Relaxed point defects in Ca3P2 (Ia-3)

Each is one defect in a periodic cell, named by the atoms that it adds and removes. Nearby atoms may have rearranged, and its site needn't be the most stable one. Unless it was free, the lattice is the bulk crystal's, which may come from another functional.

Na in place of one Ca atom (Ca47NaP32, charge +1, atomic moments summing to 0.9 μB), relaxed in r2SCAN:
80
Lattice="0 0 -13.4031 0 13.4031 0 13.4031 0 0" pbc="T T T"
P 3.361 3.807 -13.398
Ca 4.853 1.768 -12.091
Ca 8.55 4.938 -12.084
Ca 1.861 8.471 -12.096
Ca 11.557 11.627 -12.1
Ca 8.481 1.315 -11.555
Ca 12.095 1.85 -11.643
Ca 1.315 4.846 -11.639
Ca 4.934 5.39 -11.552
Ca 11.626 8.017 -11.553
Ca 8.021 8.552 -11.631
Ca 5.399 11.561 -11.632
Ca 1.767 12.097 -11.553
P 6.704 3.346 -10.51
P 0.011 10.043 -10.53
P 2.891 6.701 -10.053
P 3.81 13.398 -10.058
P 10.514 13.399 -10.061
P 9.591 6.699 -10.048
P 13.396 3.354 -9.605
P 6.698 10.052 -9.595
Ca 1.755 1.307 -8.59
Ca 8.472 12.084 -8.556
Ca 5.422 1.795 -8.504
Ca 8.019 4.847 -8.467
Ca 11.626 5.382 -8.549
Ca 4.932 8.015 -8.549
Ca 1.314 8.556 -8.47
Ca 12.086 11.534 -8.508
Ca 11.549 1.775 -8.032
Ca 1.805 4.956 -8.034
Ca 8.552 8.477 -8.021
Ca 4.845 11.617 -8.024
P 3.373 2.907 -6.762
P 0.005 13.377 -6.758
P 10.053 3.8 -6.696
P 6.703 6.702 -6.696
P 13.393 6.707 -6.696
P 3.347 9.595 -6.701
P 10.062 10.522 -6.707
P 6.691 13.391 -6.695
Ca 8.544 1.766 -5.388
Ca 4.853 4.961 -5.362
Ca 11.547 8.473 -5.388
Ca 1.834 11.638 -5.415
Ca 4.924 1.33 -4.867
Na 1.238 1.872 -4.936
Ca 12.101 4.828 -4.935
Ca 8.477 5.38 -4.851
Ca 1.766 8.028 -4.852
Ca 5.388 8.566 -4.936
Ca 8.025 11.55 -4.93
Ca 11.637 12.099 -4.853
P 6.688 3.348 -3.815
P 13.397 10.062 -3.817
P 9.597 0.005 -3.359
P 10.519 6.694 -3.356
P 3.809 6.72 -3.347
P 2.899 13.375 -3.336
P 6.707 10.057 -2.892
P 0.004 3.37 -2.818
Ca 8.476 8.013 -1.853
Ca 11.628 1.304 -1.846
Ca 8.019 1.851 -1.778
Ca 5.384 4.858 -1.77
Ca 1.794 5.405 -1.827
Ca 12.083 8.56 -1.776
Ca 1.283 11.527 -1.754
Ca 4.973 12.096 -1.837
Ca 1.857 1.778 -1.304
Ca 11.528 4.954 -1.3
Ca 4.86 8.476 -1.313
Ca 8.568 11.637 -1.32
P 6.714 0.005 0.001
P 10.051 2.896 -0.003
P 0.001 6.708 -0.002
P 6.703 6.703 -0.001
P 10.052 9.591 -0.006
P 3.358 10.531 -0.013
P 0.003 13.401 -0.008

Na in place of one Ca atom (Ca47NaP32, charge +3), relaxed in r2SCAN:
80
Lattice="0 0 -13.4031 0 13.4031 0 13.4031 0 0" pbc="T T T"
P 3.365 3.841 -13.371
P 6.71 6.728 -13.38
P 10.076 9.67 -13.368
P 6.646 0.01 -13.278
P 3.385 10.486 -13.333
P 0.153 0.184 -13.101
Ca 4.81 1.823 -12.062
Ca 1.853 8.409 -12.086
Ca 8.498 4.969 -12.04
Ca 11.592 11.705 -12.042
Ca 11.853 2.105 -11.725
Ca 1.286 4.927 -11.731
Ca 11.606 8.003 -11.568
Ca 8.026 8.601 -11.611
Ca 5.417 11.491 -11.552
Ca 8.441 1.342 -11.506
Ca 4.932 5.419 -11.532
Ca 1.805 11.847 -11.52
P 13.386 9.992 -10.5
P 6.633 3.335 -10.418
P 10.633 0.125 -9.995
P 2.899 6.668 -10.001
P 9.528 6.747 -10.015
Ca 1.091 1.225 -9.86
P 13.21 3.62 -9.714
P 3.601 13.394 -9.748
P 6.745 10.108 -9.521
Ca 5.466 1.752 -8.46
Ca 11.54 5.564 -8.455
Ca 4.972 8.015 -8.526
Ca 12.192 11.557 -8.507
Ca 8.574 12.135 -8.536
Ca 8.014 4.865 -8.418
Ca 1.357 8.574 -8.436
Ca 1.681 4.968 -8.135
Ca 11.618 1.93 -8.015
Ca 8.599 8.54 -7.965
Ca 4.897 11.585 -7.846
P 2.842 0.483 -7.583
P 0.63 0.118 -7.258
P 6.785 0.02 -6.699
P 10.078 3.836 -6.651
P 3.392 9.534 -6.662
P 10.185 10.622 -6.679
P 0.067 6.699 -6.647
P 6.748 6.74 -6.642
Ca 8.581 1.797 -5.37
Ca 11.618 8.513 -5.365
Ca 2.016 11.683 -5.415
Ca 4.937 5.131 -5.284
Ca 12.119 4.868 -4.873
Ca 5.423 8.627 -4.881
Ca 8.081 11.566 -4.895
Ca 4.936 1.084 -4.829
Na 1.106 1.701 -4.783
Ca 8.51 5.395 -4.795
Ca 1.807 8.061 -4.794
Ca 11.661 12.087 -4.736
P 6.556 3.301 -3.906
P 0.059 10.159 -3.805
P 10.525 6.781 -3.359
P 9.633 0.031 -3.31
P 3.837 6.729 -3.308
P 2.911 13.39 -3.29
P 6.726 10.118 -2.855
P 13.367 3.367 -2.829
Ca 1.748 5.401 -1.87
Ca 11.637 1.368 -1.771
Ca 7.907 1.822 -1.789
Ca 8.498 8.071 -1.82
Ca 12.099 8.638 -1.768
Ca 4.926 12.087 -1.767
Ca 5.394 4.858 -1.727
Ca 1.337 11.621 -1.704
Ca 1.884 1.847 -1.354
Ca 11.505 4.99 -1.333
Ca 4.894 8.49 -1.286
Ca 8.548 11.67 -1.25
P 9.878 2.948 -0.075
P 13.389 6.751 -0.047

Na in place of one Ca atom (Ca47NaP32, charge +2, atomic moments summing to 0.4 μB), relaxed in r2SCAN:
80
Lattice="0 0 -13.4031 0 13.4031 0 13.4031 0 0" pbc="T T T"
P 3.374 10.535 -13.359
P 6.716 0.027 -13.34
P 0.011 6.718 -13.335
Ca 8.538 4.91 -12.054
Ca 11.566 11.667 -12.068
Ca 4.909 1.806 -12.012
Ca 1.872 8.54 -12.002
Ca 12.149 1.877 -11.62
Ca 1.339 4.866 -11.553
Ca 8.018 8.584 -11.648
Ca 5.383 11.596 -11.579
Ca 8.528 1.325 -11.531
Ca 4.957 5.433 -11.545
Ca 11.641 8.102 -11.487
Ca 1.778 12.13 -11.511
P 6.726 3.373 -10.528
P 0.007 10.124 -10.441
P 9.59 6.742 -10.094
P 10.577 0.046 -10.01
P 3.781 0.056 -10.012
P 2.917 6.739 -10.038
P 0.013 3.389 -9.556
P 6.724 10.091 -9.584
Ca 11.624 5.445 -8.612
Ca 1.82 1.449 -8.487
Ca 5.465 1.871 -8.452
Ca 7.921 4.971 -8.499
Ca 4.934 8.091 -8.525
Ca 8.5 12.113 -8.535
Ca 1.31 8.564 -8.43
Ca 12.077 11.609 -8.406
Ca 11.528 1.901 -7.965
Ca 1.9 4.972 -7.982
Ca 8.58 8.522 -8.019
Ca 4.873 11.678 -7.992
P 3.487 2.976 -6.75
P 9.919 3.929 -6.811
P 6.75 0.017 -6.693
P 0.005 6.662 -6.671
P 6.711 6.81 -6.668
P 3.318 9.671 -6.679
P 10.099 10.531 -6.662
P 13.339 0.172 -6.493
Ca 8.613 1.787 -5.38
Ca 4.911 4.976 -5.387
Ca 11.586 8.443 -5.377
Ca 1.885 11.685 -5.272
Ca 12.037 4.649 -5.161
P 12.408 1.491 -5.001
Ca 4.995 1.351 -4.852
Na 1.726 1.973 -4.885
Ca 8.474 5.434 -4.859
Ca 1.785 8.031 -4.85
Ca 5.37 8.62 -4.913
Ca 7.991 11.531 -4.938
Ca 11.583 12.068 -4.699
P 6.758 3.387 -3.803
P 0.03 10.056 -3.791
P 10.66 6.572 -3.345
P 3.831 6.737 -3.322
P 3.004 13.397 -3.289
P 9.447 13.352 -3.283
P 6.748 10.022 -2.866
Ca 11.587 1.137 -1.949
Ca 8.528 8.002 -1.883
Ca 5.447 4.855 -1.785
Ca 12.146 8.582 -1.765
Ca 1.371 11.519 -1.754
Ca 5.014 12.075 -1.826
Ca 7.989 1.865 -1.748
Ca 1.96 5.674 -1.616
Ca 4.918 8.504 -1.275
Ca 8.524 11.603 -1.246
Ca 2.19 1.505 -1.11
Ca 11.291 5.215 -1.006
P 10.143 2.878 -0.06
P 0.025 0.045 -0.049
P 3.335 3.817 -0.014
P 6.759 6.687 -0.018
P 10.107 9.581 -0.012

Na in place of one Ca atom (Ca95NaP64, charge -1), relaxed in r2SCAN:
160
Lattice="-13.4031 -13.4031 0 -13.4031 0 -13.4031 0 -13.4031 -13.4031" pbc="T T T"
Ca -15.256 -15.175 -25.501
Ca -21.873 -21.419 -24.957
Ca -18.79 -18.255 -25.042
P -17.213 -20.106 -23.458
P -16.305 -13.409 -23.472
P -20.103 -16.759 -22.997
P -13.403 -10.052 -23.004
Ca -21.873 -18.796 -21.957
Ca -18.334 -14.718 -21.962
Ca -21.407 -24.946 -21.883
Ca -18.8 -21.956 -21.875
Ca -14.723 -15.268 -21.892
Ca -11.617 -12.079 -21.878
Ca -24.946 -21.883 -21.417
Ca -18.248 -18.333 -21.419
Ca -15.231 -11.654 -21.414
P -13.42 -13.456 -20.165
P -9.993 -10.464 -20.162
P -16.759 -22.999 -20.106
P -20.094 -20.092 -20.102
P -13.405 -20.097 -20.108
P -23.456 -17.212 -20.109
P -16.765 -16.298 -20.108
P -6.709 -13.406 -20.1
Ca -18.281 -25.034 -18.79
Ca -21.957 -21.871 -18.804
Ca -15.257 -18.322 -18.788
Ca -11.555 -15.108 -18.79
Ca -18.248 -11.634 -18.799
Ca -14.719 -21.95 -18.339
Ca -25.039 -18.796 -18.259
Ca -11.633 -18.765 -18.255
Ca -21.416 -18.247 -18.335
Ca -18.785 -15.255 -18.336
Ca -15.154 -14.694 -18.279
Ca -8.556 -12.066 -18.271
Na -12.115 -11.545 -18.338
Ca -14.671 -8.603 -18.336
Ca -18.339 -21.421 -18.248
P -20.112 -23.453 -17.208
P -13.41 -16.748 -17.213
P -22.995 -20.089 -16.756
P -16.296 -20.103 -16.754
P -17.212 -13.4 -16.762
P -3.809 -13.401 -16.758
P -16.286 -6.705 -16.767
P -10.459 -13.466 -16.729
P -13.403 -23.451 -16.3
P -6.68 -16.773 -16.294
P -20.103 -16.749 -16.294
P -13.423 -10.018 -16.24
Ca -15.177 -25.488 -15.259
Ca -11.633 -21.411 -15.26
Ca -18.334 -18.788 -15.255
Ca -21.873 -14.713 -15.257
Ca -8.447 -14.726 -15.255
Ca -15.149 -12.075 -15.28
Ca -11.644 -8.018 -15.263
Ca -14.714 -18.242 -15.176
Ca -25.493 -15.256 -15.173
Ca -12.056 -15.26 -15.184
Ca -5.398 -11.554 -15.175
Ca -18.783 -11.549 -15.179
Ca -8.022 -8.547 -15.18
Ca -14.713 -4.857 -15.18
Ca -11.542 -11.631 -14.823
Ca -15.257 -21.87 -14.717
Ca -21.96 -18.33 -14.716
Ca -8.544 -18.337 -14.714
Ca -18.247 -15.166 -14.722
Ca -4.84 -15.18 -14.72
Ca -15.255 -8.47 -14.715
P -10.053 -22.995 -13.411
P -20.106 -20.099 -13.404
P -13.405 -20.103 -13.406
P -16.754 -17.209 -13.403
P -23.456 -16.285 -13.403
P -10.032 -16.31 -13.386
P -20.106 -13.401 -13.41
P -13.388 -13.405 -13.418
P -6.682 -13.413 -13.391
P -16.758 -10.52 -13.404
P -3.352 -10.507 -13.408
P -10.047 -9.597 -13.415
P -20.098 -6.709 -13.408
P -13.399 -6.69 -13.399
P -16.75 -3.818 -13.407
Ca -11.546 -18.335 -12.094
Ca -15.241 -15.166 -12.106
Ca -21.957 -11.631 -12.089
Ca -8.561 -11.641 -12.107
Ca -18.243 -8.476 -12.097
Ca -4.852 -8.469 -12.094
Ca -11.548 -4.93 -12.095
Ca -14.705 -11.554 -11.655
Ca -12.089 -8.56 -11.65
Ca -12.089 -21.957 -11.631
Ca -15.174 -18.789 -11.551
Ca -18.792 -18.249 -11.635
Ca -8.007 -15.259 -11.631
Ca -21.422 -15.247 -11.631
Ca -11.626 -14.713 -11.565
Ca -18.331 -12.09 -11.559
Ca -4.93 -12.085 -11.551
Ca -1.313 -11.554 -11.63
Ca -8.479 -8.02 -11.561
Ca -15.169 -5.393 -11.554
Ca -11.641 -1.3 -11.536
P -13.401 -16.751 -10.517
P -6.707 -10.05 -10.516
P -20.093 -10.048 -10.528
P -13.402 -3.358 -10.53
P -10.509 -20.098 -10.061
P -22.995 -13.4 -10.055
P -16.292 -13.406 -10.061
P -9.592 -13.404 -10.052
P -10.513 -6.701 -10.055
P -3.81 -6.701 -10.055
P -13.405 -10.051 -9.598
P -6.702 -3.348 -9.595
Ca -18.341 -14.709 -8.552
Ca -11.635 -12.089 -8.561
Ca -15.175 -8.013 -8.554
Ca -1.768 -8.024 -8.554
Ca -8.476 -5.382 -8.552
Ca -12.091 -18.255 -8.478
Ca -14.718 -15.258 -8.479
Ca -8.016 -11.551 -8.479
Ca -5.388 -8.556 -8.474
Ca -12.089 -4.834 -8.472
Ca -8.552 -15.175 -8.017
Ca -15.261 -11.633 -8.024
Ca -11.554 -8.465 -8.021
Ca -4.85 -4.929 -8.018
Ca -8.558 -1.762 -8.015
P -13.405 -20.099 -6.711
P -16.755 -16.293 -6.705
P -13.404 -13.402 -6.707
P -6.704 -13.403 -6.706
P -10.053 -10.509 -6.706
P -3.35 -9.6 -6.711
P -6.7 -6.699 -6.704
P -10.053 -3.801 -6.702
Ca -11.553 -15.174 -5.392
Ca -8.552 -8.466 -5.392
Ca -1.853 -4.941 -5.394
Ca -15.176 -14.718 -4.854
Ca -8.469 -12.087 -4.853
Ca -12.092 -11.549 -4.937
Ca -4.915 -8.018 -4.859
Ca -8.015 -4.841 -4.935
Ca -5.396 -1.849 -4.931
P -13.402 -16.752 -3.813
P -6.7 -10.049 -3.816
P -10.512 -13.401 -3.356
P -9.594 -6.697 -3.355
Ca -4.918 -5.402 -1.858
Ca -8.014 -8.554 -1.775
Ca -11.553 -11.632 -1.317
P -13.406 -13.402 -0.009
